Relaxed structures: amorphous Ge29Si14Te57

A learned potential made each cell by melting and quenching, and DFT then relaxed it at 0 K.

A cell of the glass, with its volume free (Ge29Si14Te57), relaxed in r2SCAN+rVV10:
100
Lattice="14.7202 0 0 0 14.7202 0 0 0 14.7202" pbc="T T T"
Te 9.594 14.167 0.224
Si 6.644 6.094 0.478
Ge 7.598 12.147 0.482
Ge 10.669 7.154 0.715
Te 4.748 4.546 0.938
Si 3.245 10.176 0.853
Ge 5.701 9.984 0.963
Si 0.168 12.411 1.042
Ge 1.252 1.472 1.098
Te 2.169 7.941 1.308
Te 13.214 10.579 1.566
Te 13.863 14.673 1.632
Te 11.171 3.631 1.726
Ge 8.072 7.272 2.087
Te 7.569 1.94 2.317
Te 9.272 11.002 2.312
Te 5.737 13.189 2.265
Te 2.284 11.962 2.404
Te 0.181 5.34 2.594
Te 2.675 2.059 3.257
Te 11.526 7.604 3.332
Te 5.973 8.58 3.317
Ge 5.587 3.731 3.426
Ge 12.452 5.139 3.4
Si 9.362 3.361 3.468
Ge 14.182 8.62 3.606
Te 9.669 13.588 3.821
Ge 7.203 14.564 3.865
Te 7.902 5.376 4.04
Si 1.403 4.001 4.339
Ge 7.174 10.859 4.352
Ge 12.949 12.972 4.441
Te 2.414 9.683 4.812
Te 3.409 5.391 5.158
Te 12.989 10.327 5.349
Te 0.755 13.395 5.29
Te 10.354 2.294 5.524
Ge 12.275 4.128 5.662
Si 6.372 0.252 6.129
Te 14.607 2.969 6.089
Si 0.617 11.032 6.113
Te 9.247 10.244 6.219
Si 9.802 12.774 6.245
Ge 2.263 7.508 6.336
Te 14.475 6.933 6.455
Te 4.092 14.083 6.454
Te 6.18 2.667 6.672
Te 11.119 6.121 7.003
Te 5.384 10.556 7.02
Te 12.047 13.52 6.96
Te 6.824 6.489 7.282
Ge 3.547 1.895 7.404
Te 8.183 14.087 7.706
Ge 13.243 8.893 8.082
Ge 4.72 5.069 8.344
Si 5.688 8.44 8.308
Ge 7.701 11.174 8.441
Te 0.64 10.541 8.554
Te 0.659 0.33 8.819
Te 3.354 7.489 8.862
Te 12.522 2.965 9.145
Ge 9.309 8.077 9.086
Ge 12.089 5.567 9.367
Te 10.786 10.364 9.679
Te 4.404 1.339 10.04
Te 8.71 2.82 10.026
Te 1.61 4.397 10.062
Te 3.6 12.236 10.051
Si 0.056 2.455 10.165
Te 13.88 7.271 10.276
Te 7.077 9.01 10.369
Si 2.453 14.452 10.518
Te 11.589 14.193 10.578
Te 10.146 6.249 11.002
Te 5.312 5.151 11.18
Te 7.796 12.967 11.429
Ge 10.154 1.325 11.656
Ge 10.286 12.119 11.659
Ge 3.386 3.261 11.819
Ge 7.282 3.615 12.046
Ge 11.839 8.284 11.972
Te 2.126 8.766 12.026
Te 13.569 11.009 12.153
Ge 14.419 1.755 12.469
Te 4.618 12.015 12.607
Ge 1.214 14.434 12.633
Si 8.429 0.199 12.882
Te 11.971 2.507 13.132
Te 6.352 1.547 13.361
Si 2.543 10.815 13.426
Si 0.651 12.223 13.438
Ge 3.088 6.809 13.738
Te 5.604 8.004 13.802
Te 8.559 5.035 13.886
Ge 11.457 11.743 13.952
Te 13.11 6.916 14.103
Te 0.533 3.471 14.296
Ge 0.015 9.118 14.313
Te 9.796 9.487 14.272
Te 3.019 0.162 14.46

A cell of the glass, with its volume free (Ge29Si14Te57), relaxed in r2SCAN+rVV10:
100
Lattice="14.8238 0 0 0 14.8238 0 0 0 14.8238" pbc="T T T"
Te 12.741 2.046 0.342
Te 7.316 7.21 0.405
Si 5.042 8.331 0.403
Te 0.13 5.521 0.526
Ge 3.422 11.659 0.587
Te 5.354 1.072 0.698
Te 8.317 3.395 0.788
Te 11.062 9.37 0.818
Te 14.687 13.511 1.074
Ge 7.982 0.667 1.233
Ge 6.257 4.961 1.183
Te 5.641 10.551 1.426
Te 1.716 1.908 1.745
Si 14.445 3.262 1.736
Te 10.869 5.765 1.7
Te 3.082 7.687 1.876
Ge 2.848 4.785 1.996
Si 1.458 11.78 2.028
Te 14.742 9.869 2.335
Ge 10.951 3.076 2.877
Ge 13.22 6.348 2.967
Te 9.47 11.591 3.093
Ge 13.141 12.466 3.536
Te 11.7 0.168 3.635
Te 5.267 4.671 3.593
Te 7.961 7.872 3.918
Te 4.305 13.6 3.918
Te 7.613 0.679 3.958
Te 13.477 3.783 4.026
Si 9.961 6.332 4.003
Si 9.541 13.926 4.106
Si 2.068 12.493 4.164
Ge 4.366 7.26 4.252
Te 0.19 13.927 4.947
Te 9.391 4.082 5.057
Te 1.945 6.262 5.067
Te 11.938 7.482 5.054
Ge 14.555 9.142 5.295
Te 6.177 10.578 5.425
Ge 10.079 10.734 5.537
Te 2.179 10.445 5.704
Te 2.213 2.044 5.832
Ge 4.847 2.383 6.066
Si 8.204 9.166 6.083
Te 12.675 11.147 6.177
Ge 5 14.538 6.331
Te 9.404 13.144 6.561
Ge 6.757 12.716 6.774
Ge 11.331 4.48 7.014
Te 11.595 1.768 7.335
Si 2.765 5.912 7.445
Ge 0.851 12.135 7.504
Ge 7.611 5.471 7.714
Te 4.169 7.991 7.87
Ge 14.657 8.233 7.919
Si 1.934 0.908 8.098
Ge 4.066 3.87 8.076
Te 3.307 13.579 8.213
Te 8.42 8.035 8.292
Te 7.522 1.054 8.473
Te 0.675 5.843 8.824
Te 14.581 14.785 8.814
Te 12.177 7.97 8.87
Ge 13.639 2.475 8.959
Te 9.71 4.631 9.234
Te 6.866 11.76 9.19
Ge 9.966 1.825 9.597
Te 0.894 10.139 9.556
Te 2.423 2.707 9.795
Te 10.642 13.573 9.849
Te 5.843 4.897 9.887
Si 8.064 13.838 9.878
Si 4.701 7.178 10.184
Ge 13.103 10.423 10.501
Ge 12.726 6.444 11.054
Te 5.166 1.004 11.178
Te 12.521 1.964 11.427
Te 6.213 8.743 11.439
Te 2.72 7.058 11.746
Si 7.22 14.451 11.927
Te 10.021 10.423 11.967
Te 14.161 12.782 11.972
Ge 11.941 14.163 12.077
Te 10.34 6.432 12.436
Te 2.982 14.614 12.484
Te 13.68 8.628 12.576
Te 8.833 1.343 12.733
Si 4.214 8.667 13.021
Te 0.852 3.919 13.082
Ge 12.925 4.091 13.182
Te 2.622 10.615 13.159
Si 11.2 8.623 13.251
Ge 6.436 2.613 13.414
Te 6.658 12.489 13.384
Ge 0.611 1.252 14.092
Te 4.231 4.594 14.429
Ge 13.24 11.682 14.408
Ge 4.532 13.66 14.392
Ge 9.406 11.216 14.496
Te 11.079 13.501 14.492

A cell of the glass, with its volume free (Ge29Si14Te57), relaxed in r2SCAN+rVV10:
100
Lattice="14.8149 0 0 0 14.8149 0 0 0 14.8149" pbc="T T T"
Si 9.584 2.533 0.144
Ge 5.793 6.604 0.527
Ge 7.236 14.274 0.786
Ge 12.285 11.41 0.93
Si 5.975 10.81 1.015
Te 8.477 7.256 1.085
Te 0.177 11.857 1.078
Te 12.676 0.071 1.387
Te 7.616 3.388 1.372
Te 13.235 3.919 1.555
Te 11.824 8.904 1.711
Ge 11.265 2.197 1.815
Te 4.329 12.571 1.964
Te 2.839 8.829 2.472
Te 2.134 0.462 2.803
Ge 8.904 5.303 2.939
Te 9.083 13.365 2.973
Te 6.726 9.53 3.116
Ge 0.37 9.781 3.057
Ge 11.746 12.972 3.05
Ge 0.344 13.365 3.326
Ge 11.629 5.866 3.453
Te 5.786 1.371 3.625
Te 2.902 4.397 3.826
Ge 13.89 3.064 3.948
Ge 10.707 9.629 3.944
Ge 3.84 10.757 4.092
Ge 8.698 11.059 4.111
Ge 13.863 0.579 4.228
Ge 10.345 1.979 4.168
Te 14.207 6.807 4.28
Ge 5.866 13.458 4.359
Te 6.445 5.821 4.563
Si 0.611 4.644 4.934
Te 1.293 11.578 5
Ge 7.98 1.976 5.106
Te 9.895 7.478 5.125
Si 3.992 2.492 5.172
Si 2.598 0.626 5.299
Te 11.77 3.882 5.396
Te 11.595 14.776 5.395
Te 12.504 10.518 5.599
Te 2.365 8.031 5.794
Si 7.17 4.004 6.116
Te 4.021 13.599 6.248
Te 0.438 0.887 6.536
Ge 4.37 6.269 6.519
Te 8.065 11.222 6.601
Ge 12.159 8.148 6.835
Te 8.295 0.243 7.042
Te 5.129 3.085 7.355
Te 0.637 4.378 7.446
Te 8.939 4.659 7.761
Ge 1.108 7.008 7.83
Ge 10.61 11.802 7.751
Te 5.898 8.061 7.883
Te 14.512 9.205 8.497
Ge 9.187 2.155 8.66
Te 10.415 9.278 8.908
Te 11.771 1.954 8.985
Te 3.019 10.959 9.121
Te 13.302 12.655 9.093
Si 4.286 8.849 9.678
Te 5.346 14.434 9.713
Te 12.451 6.077 9.849
Te 1.254 14.722 9.805
Te 2.86 6.698 9.905
Te 9.478 13.391 9.905
Si 12.584 8.59 10.073
Si 11.762 14.433 10.061
Te 6.867 11.027 10.695
Si 4.624 12.187 10.651
Te 7.745 2.489 10.765
Ge 7.367 6.885 10.849
Si 3.335 0.688 10.851
Te 3.73 3.164 10.897
Ge 14.665 13.034 11.506
Ge 5.855 8.793 11.56
Te 14.305 3.387 11.813
Si 13.95 5.838 11.846
Ge 7.427 0.027 11.854
Ge 1.262 6.992 12.049
Te 9.451 7.944 12.257
Te 12.721 14.808 12.316
Ge 13.179 9.119 12.408
Te 0.969 9.524 12.531
Ge 1.912 3.369 12.749
Si 3.635 0.075 13.044
Te 6.528 5.31 13.017
Te 3.482 12.387 12.962
Te 11.922 11.225 13.088
Te 10.583 4.132 13.314
Si 8.904 5.994 13.691
Te 5.72 1.174 13.83
Te 12.917 6.954 13.877
Te 2.381 5.63 14.016
Te 9.4 0.192 14.074
Te 1.629 1.141 14.139
Te 4.887 8.973 14.216
Te 7.619 11.897 14.357

A cell of the glass, with its volume free (Ge29Si14Te57), relaxed in r2SCAN+rVV10:
100
Lattice="14.8657 0 0 0 14.8657 0 0 0 14.8657" pbc="T T T"
Ge 11.79 7.068 0.05
Te 8.337 11.516 0.156
Te 2.651 5.135 0.432
Ge 5.63 12.198 0.631
Te 11.379 13.71 0.605
Te 12.529 9.649 1.236
Ge 10.28 1.661 1.434
Si 4.934 4.61 1.36
Te 8.496 7.84 1.422
Te 5.108 2.092 1.587
Te 1.255 1.941 2.3
Te 13.533 5.728 2.434
Te 9.644 4.303 2.497
Te 1.558 8.555 2.503
Te 0.026 12.735 2.467
Ge 1.281 5.968 2.556
Ge 10.326 9.279 2.662
Te 5.669 10.467 2.759
Te 8.537 0.219 2.958
Te 3.987 13.859 3.011
Ge 13.872 8.313 3.157
Si 1.625 14.52 3.268
Si 6.745 1.867 3.529
Te 5.499 5.759 3.516
Te 10.054 11.693 3.744
Te 12.125 1.029 3.768
Ge 7.495 4.12 3.932
Ge 3.424 11.414 4.107
Si 14.427 1.899 4.212
Te 10.768 7.454 4.491
Ge 7.203 11.893 4.732
Ge 10.539 2.973 4.942
Te 1.739 5.078 4.998
Te 0.751 0.082 5.65
Si 14.473 3.797 5.608
Ge 12.945 8.575 5.571
Te 7.446 9.234 5.59
Te 5.775 1.054 5.723
Ge 11.426 10.616 5.769
Te 12.209 4.74 6.121
Te 3.65 8.393 6.071
Te 4.709 12.31 6.401
Te 8.007 4.524 6.48
Ge 2.503 2.14 6.975
Si 5.389 10.003 6.99
Te 0.722 10.948 7.042
Te 9.91 0.992 7.074
Si 7.674 2.076 7.098
Ge 9.476 10.003 7.168
Te 12.173 12.72 7.242
Te 8.23 12.175 7.812
Te 0.061 2.86 7.874
Si 2.009 8.941 7.942
Te 0.534 6.882 8.207
Ge 12.479 8.008 8.495
Te 3.969 4.433 8.597
Si 13.85 11.588 8.812
Te 9.798 8.154 8.879
Te 3.001 0.357 9.008
Te 6.37 7.116 9.03
Ge 9.942 13.855 9.065
Si 5.607 9.437 9.232
Ge 6.932 2.007 9.372
Si 3.353 9.418 9.839
Ge 4.541 2.194 9.85
Ge 2.08 5.669 9.918
Te 12.058 5.68 10.019
Te 14.528 13.71 10.081
Te 7.202 14.471 10.235
Te 13.433 9.737 10.398
Te 2.905 11.794 10.529
Te 7.945 4.101 10.566
Te 11.634 1.613 10.759
Te 6.989 10.741 10.881
Te 0.971 3.916 11.454
Ge 5.544 6.507 11.524
Ge 9.878 6.343 11.622
Te 2.922 7.628 11.602
Si 12.569 14.27 11.597
Te 11.011 12.268 11.695
Si 13.665 5.124 11.922
Te 4.661 2.214 12.504
Ge 6.292 8.849 12.541
Ge 12.345 3.25 12.69
Ge 6.245 14.737 12.808
Te 10.695 8.694 12.857
Ge 7.096 3.41 13.007
Si 2.642 11.525 12.999
Te 14.148 6.964 13.5
Ge 9.525 13.495 13.556
Te 8.462 1.201 13.7
Te 10.392 4.641 13.737
Te 0.337 10.748 13.682
Te 2.676 13.891 13.896
Ge 13.293 14.548 13.914
Ge 8.344 9.075 14.004
Te 4.409 10.024 14.233
Te 13.844 2.147 14.509
Te 6.545 5.589 14.513
Ge 0.312 13.129 14.75

A cell of the glass, with its volume free (Ge29Si14Te57), relaxed in r2SCAN+rVV10:
100
Lattice="14.9668 0 0 0 14.9668 0 0 0 14.9668" pbc="T T T"
Te 12.064 8.354 0.053
Te 12.086 4.425 0.217
Si 12.52 10.754 0.231
Te 9.876 0.57 0.254
Te 0.938 9.052 0.404
Ge 7.701 13.612 0.453
Te 5.018 8.64 0.606
Ge 0.957 13.36 0.938
Te 7.958 4.178 1.249
Te 2.058 1.788 1.272
Te 3.802 5.681 1.322
Ge 14.653 11.171 1.268
Si 3.029 9.815 1.544
Si 8.734 10.553 1.61
Te 3.334 12.317 1.634
Te 5.998 0.228 1.69
Te 10.938 11.81 1.978
Te 8.995 8.121 2.216
Ge 8.429 1.449 2.453
Ge 14.61 2.499 2.617
Si 3.176 3.657 2.65
Ge 9.933 5.126 2.893
Ge 11.712 8.941 2.896
Te 6.853 11.261 3.125
Te 13.835 6.743 3.443
Te 13.834 0.015 3.505
Te 10.956 2.745 3.821
Te 14.027 10.891 3.849
Ge 2.692 9.118 3.858
Te 5.216 3.1 4.012
Ge 6.405 13.825 4.07
Te 9.131 14.183 4.198
Te 1.368 3.776 4.518
Te 2.788 14.765 4.498
Ge 0.317 8.67 4.551
Ge 7.865 8.414 4.711
Te 8.404 5.605 5.135
Te 4.056 7.23 5.091
Ge 12.803 5.107 5.377
Si 9.76 1.3 5.527
Ge 3.291 2.132 5.469
Te 3.451 11.06 5.453
Si 0.419 14.768 5.456
Te 10.334 9.057 5.783
Ge 10.73 6.479 6.101
Te 7.717 2.307 6.638
Te 14.866 1.821 6.885
Si 4.115 9.079 6.862
Te 0.008 12.765 6.879
Ge 0.336 8.329 7.07
Te 11.445 0.647 7.259
Te 5.808 13.417 7.506
Te 14.414 5.842 7.572
Te 6.519 9.042 7.717
Te 9.845 11.895 7.681
Te 3.86 2.098 7.966
Si 7.395 0.326 8.201
Te 3.061 5.782 8.324
Te 13.198 9.404 8.289
Si 2.462 8.255 8.384
Ge 7.349 11.492 8.4
Ge 9.589 14.344 8.564
Te 10.526 5.881 8.668
Ge 1.546 0.98 8.77
Si 12.697 7.039 9.07
Ge 1.426 13.365 9.165
Te 13.868 13.756 9.977
Te 6.785 5.485 10.074
Te 6.466 1.513 10.198
Te 9.376 9.055 10.302
Te 0.726 2.92 10.438
Ge 4.132 4.619 10.505
Te 1.722 9.07 10.62
Ge 7.849 11.153 10.792
Te 10.231 14.75 11.052
Ge 0.971 6.403 11.198
Ge 7.371 7.803 11.399
Te 5.593 9.814 11.493
Te 13.055 7.074 11.583
Te 9.566 3.555 12.076
Ge 8.115 0.949 12.262
Te 2.764 14.915 12.346
Si 7.345 4.668 12.431
Te 3.692 6.517 12.425
Si 14.04 13.554 12.468
Si 0.909 1.669 12.586
Ge 13.076 4.41 12.626
Ge 8.978 12.55 12.577
Te 12.449 11.637 12.817
Te 6.522 13.702 12.99
Te 1.362 12.622 13.2
Te 5.728 2.934 13.426
Te 13.767 0.802 13.731
Te 7.705 6.755 13.795
Si 3.846 4.564 14.001
Te 0.223 5.469 14.013
Ge 1.761 3.343 14.079
Te 8.323 10.148 14.104
Ge 5.694 10.823 14.1
Ge 9.883 3.188 14.685

A cell of the glass, with its volume free (Ge29Si14Te57), relaxed in r2SCAN+rVV10:
100
Lattice="14.7707 0 0 0 14.7707 0 0 0 14.7707" pbc="T T T"
Te 13.491 7.061 0.05
Te 3.814 14.446 0.062
Ge 5.541 8.05 0.218
Ge 8.508 4.625 0.266
Te 12.026 3.131 0.366
Ge 1.03 14.587 0.44
Te 5.155 3.428 0.62
Ge 10.887 8.326 0.635
Ge 11.917 12.165 0.628
Te 8.71 0.928 0.788
Ge 6.608 5.839 1.219
Te 1.062 2.412 1.3
Te 12.284 14.604 1.49
Ge 12.888 5.164 1.712
Te 2.186 9.658 1.8
Si 6.515 1.711 1.909
Ge 9.835 3.379 2.066
Te 8.426 9.224 2.116
Si 4.875 0.024 2.308
Te 2.334 5.6 2.251
Te 12.424 10.305 2.359
Si 8.32 6.914 3.014
Te 5.808 12.517 2.98
Te 10.734 5.859 3.235
Ge 0.049 4.954 3.336
Te 0.51 13.84 3.407
Si 1.847 7.776 3.451
Ge 3.688 11.024 3.488
Si 1.437 1.477 3.554
Ge 5.982 5.295 3.783
Te 7.438 2.964 3.921
Ge 11.216 14.677 3.864
Ge 10.221 10.655 4.031
Te 11.562 2.516 4.131
Te 8.712 14.111 4.096
Te 3.85 1.288 4.286
Te 14.289 7.323 4.317
Te 5.122 9.299 4.827
Ge 2.147 12.339 4.869
Te 0.35 3.093 5.2
Te 7.664 6.705 5.397
Si 3.071 8.006 5.45
Te 11.236 8.707 5.587
Te 0.247 10.683 5.607
Te 12.238 13.237 5.763
Ge 9.879 3.548 6.05
Te 3.604 5.649 6.203
Ge 9.726 13.65 6.556
Te 7.874 10.732 6.74
Si 1.751 9.183 7.021
Te 11.783 5.144 7.133
Ge 3.035 13.025 7.07
Te 5.581 13.767 7.153
Te 1.87 0.611 7.45
Te 6.243 3.188 7.356
Si 9.9 9.506 7.535
Te 10.328 1.349 7.7
Te 14.697 7.795 8.108
Te 3.028 10.775 8.532
Ge 8.731 12.492 8.634
Ge 8.118 2.215 8.798
Ge 3.517 5.617 8.88
Te 8.793 7.728 8.975
Te 11.058 11.157 9.035
Te 14.321 3.52 9.189
Ge 10.516 5.813 9.282
Ge 1.073 5.756 9.369
Ge 4.731 3.436 9.601
Te 4.413 8.011 9.644
Ge 5.575 13.621 9.743
Si 1.433 0.051 9.823
Te 14.247 13.212 9.771
Ge 8.9 4.077 10.224
Te 6.497 11.17 10.251
Te 7.431 0.494 10.718
Si 0.778 2.043 10.86
Te 12.367 7.034 10.863
Te 3.35 13.778 11.119
Te 6.523 4.754 11.326
Si 0.121 6.521 11.42
Te 10.325 2.714 11.942
Te 2.585 3.38 11.968
Te 0.796 8.888 12.01
Te 10.87 13.705 12.018
Ge 3.365 8.399 12.101
Si 13.403 13.588 12.124
Ge 5.943 2.303 12.557
Si 6.445 10.776 12.742
Te 7.157 8.409 12.806
Te 14.228 1.138 12.878
Te 10.879 9.632 12.954
Ge 12.024 5.019 13.076
Te 0.53 4.911 13.328
Te 3.963 10.693 13.348
Ge 8.223 2.645 13.587
Te 9.711 6.32 13.581
Te 3.929 6.38 13.616
Si 10.204 11.891 13.669
Te 14.084 11.901 13.882
Te 7.746 12.456 14.192
